Relaxed structures: P-62m Pd2Ge(10-10) on P-6m2 ZrTe(10-11)

4 cells of Pd2Ge(10-10) on 5 of ZrTe(10-11), with [1-21-3] along [1-10-1]; the film is strained by +2.1% and +1.2% in the plane and −2.1% along its normal. The learned potential PET-MAD placed the film on the substrate, for up to three pairs of terminations. DFT then relaxed up to 6 Å on each side of the interface, with the rest of the substrate held and the rest of the film rigid, and the same atoms of each slab alone.

The interface (24 Ge, 48 Pd, 25 Te and 25 Zr atoms), relaxed in r2SCAN+rVV10:
122
Lattice="-5.6781 -5.0745 0 7.5708 -10.149 0 0 0 35.84" pbc="T T F"
Te -0.002 -11.306 6.826
Te 3.783 -11.306 6.826
Te -1.895 -6.232 6.826
Te 1.89 -6.232 6.826
Te -0.002 -1.157 6.826
Zr 1.893 -13.374 7.576
Zr 0 -8.3 7.576
Zr 3.785 -8.3 7.576
Zr -1.893 -3.225 7.576
Zr 1.893 -3.225 7.576
Te -1.892 -9.27 9.499
Te 1.894 -9.27 9.499
Te 5.679 -9.27 9.499
Te -3.785 -4.195 9.499
Te 0.001 -4.195 9.499
Zr 0.001 -11.466 9.812
Zr 3.786 -11.466 9.812
Zr -1.892 -6.392 9.812
Zr 1.894 -6.392 9.812
Zr 0.001 -1.317 9.812
Te 1.893 -12.2 11.974
Te -3.785 -7.126 11.974
Te 0 -7.126 11.974
Te 3.785 -7.126 11.974
Te -1.893 -2.051 11.974
Zr -1.893 -9.31 12.391
Zr 1.893 -9.31 12.391
Zr 5.678 -9.31 12.391
Zr -3.785 -4.236 12.391
Zr 0 -4.236 12.391
Te 1.902 -15.1 14.472
Te -0.019 -10.029 14.467
Te 3.79 -10.043 14.469
Te -1.895 -4.943 14.518
Te 1.874 -4.949 14.511
Zr 1.891 -12.219 14.875
Zr -0.047 -7.157 14.931
Zr 3.761 -7.157 14.868
Zr -3.783 -7.144 14.922
Zr -1.865 -2.066 14.904
Te 3.788 -12.889 16.95
Te 1.878 -7.926 16.927
Te 5.649 -7.829 16.905
Te -1.959 -7.835 17.114
Te 0.02 -2.73 17.052
Zr 1.944 -15.113 17.386
Zr -0.101 -10.067 17.393
Zr 3.759 -10.074 17.413
Zr 1.985 -5.082 17.486
Zr -1.809 -4.927 17.524
Pd -0.089 -7.233 19.052
Pd 5.874 -9.288 19.236
Pd -3.855 -5.775 19.233
Pd 2.887 -8.27 19.39
Ge 3.84 -5.869 19.567
Ge 0.352 -4.801 19.642
Ge 1.455 -12.145 19.685
Ge -2.753 -3.584 19.73
Pd -0.689 -1.931 19.727
Pd -2.827 -8.375 19.91
Pd 3.784 -10.946 20.034
Pd 0.55 -9.831 19.999
Pd 2.568 -14.005 21.04
Pd 1.699 -6.404 21.143
Pd 4.945 -7.6 21.194
Pd -1.648 -5.454 21.175
Ge 5.966 -10.358 21.442
Ge -0.59 -7.827 21.392
Ge -4.098 -6.562 21.502
Ge 2.651 -9.092 21.621
Pd 0.704 -3.75 21.813
Pd -1.568 -10.046 21.888
Pd -2.498 -2.543 21.906
Pd 1.764 -11.387 22.022
Ge 3.089 -12.891 23.405
Ge -0.254 -11.59 23.416
Pd 4.052 -10.345 23.437
Pd 0.701 -9.078 23.421
Pd 6.48 -8.854 23.352
Pd -2.625 -7.796 23.36
Pd 3.132 -7.518 23.423
Pd -0.115 -6.335 23.373
Ge 2.129 -5.191 23.361
Pd -3.506 -5.033 23.354
Ge -1.193 -4.056 23.395
Pd -0.251 -1.496 23.396
Pd 1.745 -11.373 24.892
Pd -1.568 -10.104 24.892
Pd 0.798 -3.761 24.892
Pd -2.514 -2.492 24.892
Ge 5.933 -10.317 25.274
Ge 2.621 -9.049 25.274
Ge -0.692 -7.78 25.274
Ge -4.004 -6.511 25.274
Pd 2.621 -14.1 25.62
Pd 4.986 -7.757 25.62
Pd 1.674 -6.489 25.62
Pd -1.638 -5.22 25.62
Pd 3.849 -10.799 26.735
Pd 0.537 -9.53 26.735
Pd -2.775 -8.261 26.735
Pd -0.409 -1.918 26.735
Ge 1.458 -12.187 27.167
Ge 3.824 -5.843 27.167
Ge 0.512 -4.575 27.167
Ge -2.8 -3.306 27.167
Pd 6.247 -9.456 27.576
Pd 2.935 -8.187 27.576
Pd -0.377 -6.919 27.576
Pd -3.689 -5.65 27.576
Pd 2.876 -13.439 28.722
Pd 5.242 -7.096 28.722
Pd 1.929 -5.828 28.722
Pd -1.383 -4.559 28.722
Pd 5.341 -11.86 28.958
Pd 2.029 -10.592 28.958
Pd -1.283 -9.323 28.958
Pd 1.083 -2.98 28.958
Ge 4.298 -9.598 29.068
Ge 0.986 -8.33 29.068
Ge -2.326 -7.061 29.068
Ge 0.04 -0.718 29.068

The slab of P-6m2 ZrTe(10-11) alone (25 Te and 25 Zr atoms), relaxed in r2SCAN+rVV10:
50
Lattice="-5.6781 -5.0745 0 7.5708 -10.149 0 0 0 24" pbc="T T F"
Te -0.002 -11.306 6.743
Te 3.783 -11.306 6.743
Te -1.895 -6.232 6.743
Te 1.89 -6.232 6.743
Te -0.002 -1.157 6.743
Zr 1.893 -13.374 7.494
Zr 0 -8.3 7.494
Zr 3.785 -8.3 7.494
Zr -1.893 -3.225 7.494
Zr 1.893 -3.225 7.494
Te -1.892 -9.27 9.417
Te 1.894 -9.27 9.417
Te 5.679 -9.27 9.417
Te -3.785 -4.195 9.417
Te 0.001 -4.195 9.417
Zr 0.001 -11.466 9.729
Zr 3.786 -11.466 9.729
Zr -1.892 -6.392 9.729
Zr 1.894 -6.392 9.729
Zr 0.001 -1.317 9.729
Te 1.893 -12.2 11.892
Te -3.785 -7.126 11.892
Te 0 -7.126 11.892
Te 3.785 -7.126 11.892
Te -1.893 -2.051 11.892
Zr -1.893 -9.31 12.309
Zr 1.893 -9.31 12.309
Zr 5.678 -9.31 12.309
Zr -3.785 -4.236 12.309
Zr 0 -4.236 12.309
Te 1.894 -15.162 14.316
Te 0.001 -10.087 14.316
Te 3.787 -10.087 14.316
Te -1.892 -5.013 14.316
Te 1.894 -5.013 14.316
Zr 1.901 -12.301 14.99
Zr -3.777 -7.226 14.99
Zr 0.008 -7.226 14.99
Zr 3.794 -7.226 14.99
Zr -1.884 -2.152 14.99
Zr 0.025 -10.441 17.033
Zr 3.81 -10.441 17.033
Zr -1.868 -5.366 17.033
Zr 1.918 -5.366 17.033
Zr 0.025 -0.292 17.033
Te 3.802 -13.3 17.25
Te -1.876 -8.225 17.25
Te 1.909 -8.225 17.25
Te 5.695 -8.225 17.25
Te 0.017 -3.151 17.25

The strained slab of P-62m Pd2Ge(10-10) alone (24 Ge and 48 Pd atoms), relaxed in r2SCAN+rVV10:
72
Lattice="-5.6781 -5.0745 0 7.5708 -10.149 0 0 0 23.04" pbc="T T F"
Pd 6.456 -9.411 6.629
Pd 2.608 -7.931 6.624
Pd -0.206 -6.863 6.637
Pd -3.983 -5.421 6.674
Ge 1.211 -12.079 6.985
Ge 3.791 -5.811 6.992
Ge 0.41 -4.493 6.981
Ge -2.74 -3.324 6.99
Pd 0.364 -9.634 7.272
Pd -0.522 -2.048 7.282
Pd -2.861 -8.248 7.41
Pd 3.842 -10.547 7.572
Pd 2.675 -13.647 8.394
Pd 4.874 -7.727 8.476
Pd 1.683 -6.163 8.499
Pd -1.705 -5.168 8.486
Ge 5.995 -10.249 8.792
Ge 2.437 -8.893 8.79
Ge -0.754 -7.699 8.783
Ge -4.053 -6.452 8.794
Pd 1.625 -11.207 9.277
Pd -1.582 -9.998 9.294
Pd 0.7 -3.631 9.295
Pd -2.499 -2.375 9.276
Ge 3.037 -12.713 10.703
Ge -0.322 -11.573 10.732
Pd 6.459 -8.766 10.7
Pd 3.058 -7.477 10.722
Pd -0.202 -6.238 10.712
Ge 2.076 -5.134 10.741
Pd -3.578 -4.931 10.692
Ge -1.271 -3.95 10.739
Pd 3.978 -10.232 10.781
Pd 0.645 -8.973 10.769
Pd -2.664 -7.703 10.79
Pd -0.291 -1.369 10.765
Pd 1.674 -11.291 12.23
Pd -1.638 -10.023 12.23
Pd 0.727 -3.68 12.23
Pd -2.585 -2.411 12.23
Ge 5.862 -10.236 12.612
Ge 2.55 -8.967 12.612
Ge -0.762 -7.699 12.612
Ge -4.075 -6.43 12.612
Pd 2.55 -14.019 12.958
Pd 4.915 -7.676 12.958
Pd 1.603 -6.407 12.958
Pd -1.709 -5.139 12.958
Pd 3.779 -10.717 14.073
Pd 0.466 -9.448 14.073
Pd -2.846 -8.18 14.073
Pd -0.48 -1.837 14.073
Ge 1.387 -12.105 14.505
Ge 3.753 -5.762 14.505
Ge 0.441 -4.493 14.505
Ge -2.871 -3.225 14.505
Pd 6.176 -9.375 14.915
Pd 2.864 -8.106 14.915
Pd -0.448 -6.837 14.915
Pd -3.76 -5.569 14.915
Pd 2.805 -13.358 16.061
Pd 5.171 -7.015 16.061
Pd 1.859 -5.746 16.061
Pd -1.454 -4.478 16.061
Pd 5.27 -11.779 16.296
Pd 1.958 -10.51 16.296
Pd -1.354 -9.242 16.296
Pd 1.012 -2.898 16.296
Ge 4.227 -9.517 16.407
Ge 0.915 -8.248 16.407
Ge -2.397 -6.98 16.407
Ge -0.031 -0.637 16.407

The interface (24 Ge, 48 Pd, 25 Te and 25 Zr atoms), relaxed in r2SCAN+rVV10:
122
Lattice="-5.6781 -5.0745 0 7.5708 -10.149 0 0 0 35.84" pbc="T T F"
Te -0.002 -11.306 6.779
Te 3.783 -11.306 6.779
Te -1.895 -6.232 6.779
Te 1.89 -6.232 6.779
Te -0.002 -1.157 6.779
Zr 1.893 -13.374 7.53
Zr 0 -8.3 7.53
Zr 3.785 -8.3 7.53
Zr -1.893 -3.225 7.53
Zr 1.893 -3.225 7.53
Te -1.892 -9.27 9.453
Te 1.894 -9.27 9.453
Te 5.679 -9.27 9.453
Te -3.785 -4.195 9.453
Te 0.001 -4.195 9.453
Zr 0.001 -11.466 9.765
Zr 3.786 -11.466 9.765
Zr -1.892 -6.392 9.765
Zr 1.894 -6.392 9.765
Zr 0.001 -1.317 9.765
Te 1.893 -12.2 11.927
Te -3.785 -7.126 11.927
Te 0 -7.126 11.927
Te 3.785 -7.126 11.927
Te -1.893 -2.051 11.927
Zr -1.893 -9.31 12.345
Zr 1.893 -9.31 12.345
Zr 5.678 -9.31 12.345
Zr -3.785 -4.236 12.345
Zr 0 -4.236 12.345
Te 1.891 -15.151 14.404
Te 3.773 -10.058 14.439
Te -1.896 -4.996 14.413
Te 1.888 -4.992 14.404
Te -0.014 -10.052 14.473
Zr 1.883 -12.254 14.828
Zr 3.759 -7.182 14.845
Zr -1.908 -2.118 14.838
Zr -3.766 -7.201 14.859
Zr -0.003 -7.174 14.902
Te 5.67 -7.942 16.822
Te 3.711 -12.996 16.898
Te -0.027 -2.874 16.88
Te 1.925 -7.944 16.988
Te -1.845 -7.913 17.099
Zr -2.005 -5.034 17.322
Zr 1.865 -5.027 17.282
Zr -0.107 -0.102 17.341
Zr 3.895 -10.163 17.414
Zr 0.111 -10.177 17.451
Pd 5.465 -7.869 19.416
Pd 1.996 -6.873 19.4
Pd -4.414 -4.025 19.355
Ge 2.062 -11.825 19.59
Ge -1.5 -10.661 19.626
Pd -0.877 -5.402 19.597
Ge -1.935 -3.021 19.614
Pd 6.261 -10.776 19.744
Pd -0.416 -8.354 19.844
Pd -3.482 -6.875 19.76
Ge 1.322 -4.245 19.806
Pd 3.032 -9.596 19.899
Ge -4.986 -5.611 21.318
Pd 4.044 -11.893 21.378
Ge 4.957 -9.376 21.44
Pd 1.584 -13.444 21.513
Pd 0.638 -10.654 21.452
Ge 1.538 -8.267 21.459
Ge -1.652 -6.859 21.5
Pd -2.698 -4.525 21.526
Pd -0.166 -2.971 21.48
Pd 3.798 -7.096 21.571
Pd 3.091 -4.229 21.619
Pd 0.759 -5.88 21.708
Pd 6.314 -10.879 22.936
Pd 2.968 -9.666 22.951
Pd -0.346 -8.364 23.005
Pd -3.659 -7.014 22.963
Ge 2.107 -11.945 23.346
Ge -1.198 -10.687 23.384
Ge 1.151 -4.241 23.42
Ge -2.187 -3.007 23.351
Pd 5.379 -8.22 23.744
Pd -4.549 -4.394 23.739
Pd -1.241 -5.671 23.763
Pd 2.068 -7.053 23.862
Pd 4.194 -11.423 24.842
Pd 0.882 -10.154 24.842
Pd -2.43 -8.886 24.842
Pd -0.064 -2.543 24.842
Ge 6.604 -10.002 25.24
Ge 3.292 -8.733 25.24
Ge -0.02 -7.465 25.24
Ge -3.333 -6.196 25.24
Pd 1.788 -12.791 25.658
Pd 4.154 -6.448 25.658
Pd 0.842 -5.179 25.658
Pd -2.47 -3.91 25.658
Pd 2.725 -10.295 27.006
Pd -0.587 -9.026 27.006
Pd 1.779 -2.683 27.006
Pd -1.534 -1.414 27.006
Ge 3.758 -12.588 27.206
Ge 0.446 -11.32 27.206
Pd 5.204 -8.708 27.152
Pd 1.891 -7.44 27.152
Pd -1.421 -6.171 27.152
Ge 2.812 -4.977 27.206
Pd -4.733 -4.902 27.152
Ge -0.501 -3.708 27.206
Pd 1.8 -12.755 28.681
Pd 4.166 -6.412 28.681
Pd 0.854 -5.144 28.681
Pd -2.458 -3.875 28.681
Ge 6.618 -10.007 28.945
Ge 3.306 -8.738 28.945
Ge -0.007 -7.47 28.945
Ge -3.319 -6.201 28.945
Pd 4.352 -10.986 29.121
Pd 1.04 -9.717 29.121
Pd -2.272 -8.448 29.121
Pd 0.093 -2.105 29.121

The strained slab of P-62m Pd2Ge(10-10) alone (24 Ge and 48 Pd atoms), relaxed in r2SCAN+rVV10:
72
Lattice="-5.6781 -5.0745 0 7.5708 -10.149 0 0 0 23.04" pbc="T T F"
Pd 5.522 -7.831 6.692
Pd 2.209 -6.563 6.692
Pd -1.103 -5.294 6.692
Pd -4.415 -4.025 6.692
Ge 2.108 -11.927 6.852
Ge -1.204 -10.659 6.852
Ge 1.161 -4.316 6.852
Ge -2.151 -3.047 6.852
Pd 6.282 -10.89 7.171
Pd 2.97 -9.621 7.171
Pd -0.342 -8.353 7.171
Pd -3.655 -7.084 7.171
Ge 4.933 -9.425 8.617
Ge 1.621 -8.156 8.617
Ge -1.691 -6.888 8.617
Ge -5.003 -5.619 8.617
Pd 3.995 -11.916 8.678
Pd 0.683 -10.647 8.678
Pd 3.049 -4.304 8.678
Pd -0.264 -3.036 8.678
Pd 1.536 -13.466 8.813
Pd 3.901 -7.122 8.813
Pd 0.589 -5.854 8.813
Pd -2.723 -4.585 8.813
Pd 6.27 -10.914 10.172
Pd 2.958 -9.645 10.172
Pd -0.355 -8.377 10.172
Pd -3.667 -7.108 10.172
Ge 2.085 -11.933 10.594
Ge -1.227 -10.664 10.594
Ge 1.138 -4.321 10.594
Ge -2.174 -3.053 10.594
Pd 5.361 -8.279 10.992
Pd 2.049 -7.01 10.992
Pd -1.264 -5.742 10.992
Pd -4.576 -4.473 10.992
Pd 4.177 -11.45 12.046
Pd 0.865 -10.181 12.046
Pd -2.448 -8.912 12.046
Pd -0.082 -2.569 12.046
Ge 6.587 -10.029 12.444
Ge 3.274 -8.76 12.444
Ge -0.038 -7.492 12.444
Ge -3.35 -6.223 12.444
Pd 1.771 -12.818 12.863
Pd 4.137 -6.474 12.863
Pd 0.824 -5.206 12.863
Pd -2.488 -3.937 12.863
Pd 2.708 -10.321 14.211
Pd -0.605 -9.053 14.211
Pd 1.761 -2.71 14.211
Pd -1.551 -1.441 14.211
Ge 3.741 -12.615 14.411
Ge 0.428 -11.347 14.411
Pd 5.186 -8.735 14.357
Pd 1.874 -7.467 14.357
Pd -1.438 -6.198 14.357
Ge 2.794 -5.004 14.411
Pd -4.75 -4.929 14.357
Ge -0.518 -3.735 14.411
Pd 1.783 -12.782 15.885
Pd 4.149 -6.439 15.885
Pd 0.837 -5.17 15.885
Pd -2.475 -3.902 15.885
Ge 6.601 -10.034 16.149
Ge 3.288 -8.765 16.149
Ge -0.024 -7.497 16.149
Ge -3.336 -6.228 16.149
Pd 4.335 -11.013 16.326
Pd 1.022 -9.744 16.326
Pd -2.29 -8.475 16.326
Pd 0.076 -2.132 16.326

The interface (24 Ge, 48 Pd, 25 Te and 25 Zr atoms), relaxed in r2SCAN+rVV10:
122
Lattice="-5.6781 -5.0745 0 7.5708 -10.149 0 0 0 35.84" pbc="T T F"
Te -0.002 -11.306 6.689
Te 3.783 -11.306 6.689
Te -1.895 -6.232 6.689
Te 1.89 -6.232 6.689
Te -0.002 -1.157 6.689
Zr 1.893 -13.374 7.439
Zr 0 -8.3 7.439
Zr 3.785 -8.3 7.439
Zr -1.893 -3.225 7.439
Zr 1.893 -3.225 7.439
Te -1.892 -9.27 9.363
Te 1.894 -9.27 9.363
Te 5.679 -9.27 9.363
Te -3.785 -4.195 9.363
Te 0.001 -4.195 9.363
Zr 0.001 -11.466 9.675
Zr 3.786 -11.466 9.675
Zr -1.892 -6.392 9.675
Zr 1.894 -6.392 9.675
Zr 0.001 -1.317 9.675
Te 1.893 -12.2 11.837
Te -3.785 -7.126 11.837
Te 0 -7.126 11.837
Te 3.785 -7.126 11.837
Te -1.893 -2.051 11.837
Zr -1.893 -9.31 12.254
Zr 1.893 -9.31 12.254
Zr 5.678 -9.31 12.254
Zr -3.785 -4.236 12.254
Zr 0 -4.236 12.254
Te 0.008 -10.042 14.313
Te -1.895 -4.994 14.307
Te 1.901 -4.986 14.327
Te 1.871 -15.112 14.393
Te 3.779 -10.034 14.382
Zr -3.815 -7.178 14.732
Zr -1.918 -2.097 14.732
Zr 1.851 -12.232 14.783
Zr 0.03 -7.177 14.767
Zr 3.838 -7.156 14.788
Te 3.775 -13.016 16.756
Te -1.929 -7.925 16.751
Te -0.077 -2.846 16.787
Te 1.988 -7.845 16.919
Te 5.72 -7.849 17.005
Zr 0.07 -10.007 17.199
Zr -1.944 -5.132 17.23
Zr 1.778 -5.01 17.27
Zr 3.926 -10.149 17.36
Zr -5.589 -5.089 17.437
Ge 5.766 -11.414 19.316
Ge 2.155 -10.748 19.316
Pd 3.632 -12.856 19.374
Pd 3.165 -7.971 19.434
Pd -0.863 -3.737 19.399
Ge 1.623 -2.808 19.448
Pd -0.208 -11.483 19.507
Pd -3.222 -5.51 19.498
Ge -0.829 -8.97 19.562
Pd 0.1 -6.496 19.688
Pd 2.683 -5.143 19.703
Pd 6.668 -9.049 19.885
Pd 4.148 -10.238 20.802
Pd 0.137 -1.332 20.848
Pd 1.15 -9.113 20.968
Pd -2.19 -7.614 21.054
Ge 4.919 -7.949 21.347
Ge -1.383 -5.26 21.277
Ge -4.568 -4.122 21.309
Ge 1.937 -6.788 21.375
Pd 1.868 -11.833 21.604
Pd 0.995 -3.955 21.709
Pd -2.267 -2.624 21.704
Pd -1.275 -10.225 21.928
Pd 6.354 -9.871 22.841
Pd -0.136 -7.339 22.905
Pd -3.55 -5.984 22.88
Pd 3.068 -8.634 22.966
Ge 4.026 -11.11 23.186
Ge -0.201 -2.199 23.193
Ge 0.795 -9.929 23.282
Ge -2.63 -8.558 23.275
Pd 3.166 -13.426 23.59
Pd -0.148 -12.234 23.583
Pd 2.21 -5.821 23.579
Pd -1.085 -4.541 23.572
Ge 1.194 -13.67 25.096
Pd 2.147 -11.122 25.073
Pd -1.165 -9.853 25.073
Ge 3.56 -7.327 25.096
Ge 0.248 -6.058 25.096
Ge -3.064 -4.79 25.096
Pd 1.2 -3.51 25.073
Pd -2.112 -2.242 25.073
Pd 4.589 -9.635 25.151
Pd 1.276 -8.366 25.151
Pd -2.036 -7.097 25.151
Pd 0.33 -0.754 25.151
Pd 3.186 -13.415 26.545
Pd -0.127 -12.146 26.545
Pd 2.239 -5.803 26.545
Pd -1.073 -4.534 26.545
Ge 4.057 -11.124 27.038
Ge 0.745 -9.855 27.038
Ge -2.568 -8.587 27.038
Ge -0.202 -2.244 27.038
Pd 6.467 -9.681 27.392
Pd 3.154 -8.413 27.392
Pd -0.158 -7.144 27.392
Pd -3.47 -5.875 27.392
Pd 1.929 -11.707 28.416
Pd -1.383 -10.439 28.416
Pd 0.983 -4.096 28.416
Pd -2.329 -2.827 28.416
Ge 2.883 -14.257 28.845
Ge 5.249 -7.914 28.845
Ge 1.937 -6.645 28.845
Ge -1.375 -5.377 28.845
Pd 4.37 -10.208 29.197
Pd 1.058 -8.939 29.197
Pd -2.255 -7.67 29.197
Pd 0.111 -1.327 29.197

The strained slab of P-62m Pd2Ge(10-10) alone (24 Ge and 48 Pd atoms), relaxed in r2SCAN+rVV10:
72
Lattice="-5.6781 -5.0745 0 7.5708 -10.149 0 0 0 23.04" pbc="T T F"
Pd 3.53 -12.674 6.714
Ge 5.772 -11.601 6.661
Pd 0.122 -11.367 6.717
Ge 2.426 -10.415 6.654
Ge -0.854 -9.066 6.661
Pd 2.582 -5.062 6.715
Pd -0.825 -3.755 6.718
Ge 1.48 -2.803 6.654
Pd 6.682 -9.194 7.021
Pd 3.356 -7.96 6.95
Pd 0.057 -6.658 7.019
Pd -3.267 -5.423 6.95
Pd 4.353 -10.259 8.171
Pd 1.08 -9.001 8.174
Pd -2.271 -7.723 8.172
Pd 0.134 -1.389 8.174
Ge 2.943 -14.262 8.519
Ge 5.243 -7.899 8.518
Ge 1.994 -6.65 8.519
Ge -1.38 -5.362 8.518
Pd 1.957 -11.657 8.919
Pd 1.011 -4.044 8.92
Pd -1.329 -10.311 8.979
Pd -2.275 -2.698 8.98
Pd 6.423 -9.836 10.109
Pd 3.121 -8.546 10.113
Pd -0.202 -7.298 10.109
Pd -3.503 -6.01 10.113
Ge 4.042 -11.123 10.47
Ge 0.762 -9.866 10.469
Ge -2.582 -8.586 10.47
Ge -0.185 -2.253 10.469
Pd 3.177 -13.453 10.804
Pd -0.128 -12.185 10.802
Pd 2.23 -5.841 10.804
Pd -1.075 -4.573 10.801
Ge 1.207 -13.675 12.313
Pd 2.16 -11.126 12.29
Pd -1.153 -9.858 12.29
Ge 3.573 -7.331 12.313
Ge 0.261 -6.063 12.313
Ge -3.051 -4.794 12.313
Pd 1.213 -3.515 12.29
Pd -2.099 -2.246 12.29
Pd 4.601 -9.639 12.368
Pd 1.289 -8.37 12.368
Pd -2.023 -7.102 12.368
Pd 0.343 -0.759 12.368
Pd 3.198 -13.419 13.762
Pd -0.114 -12.15 13.762
Pd 2.252 -5.807 13.762
Pd -1.06 -4.539 13.762
Ge 4.07 -11.128 14.255
Ge 0.757 -9.86 14.255
Ge -2.555 -8.591 14.255
Ge -0.189 -2.248 14.255
Pd 6.479 -9.686 14.609
Pd 3.167 -8.417 14.609
Pd -0.145 -7.149 14.609
Pd -3.457 -5.88 14.609
Pd 1.942 -11.712 15.633
Pd -1.37 -10.443 15.633
Pd 0.996 -4.1 15.633
Pd -2.316 -2.831 15.633
Ge 2.896 -14.261 16.061
Ge 5.262 -7.918 16.061
Ge 1.95 -6.649 16.061
Ge -1.363 -5.381 16.061
Pd 4.383 -10.212 16.414
Pd 1.07 -8.943 16.414
Pd -2.242 -7.675 16.414
Pd 0.124 -1.332 16.414
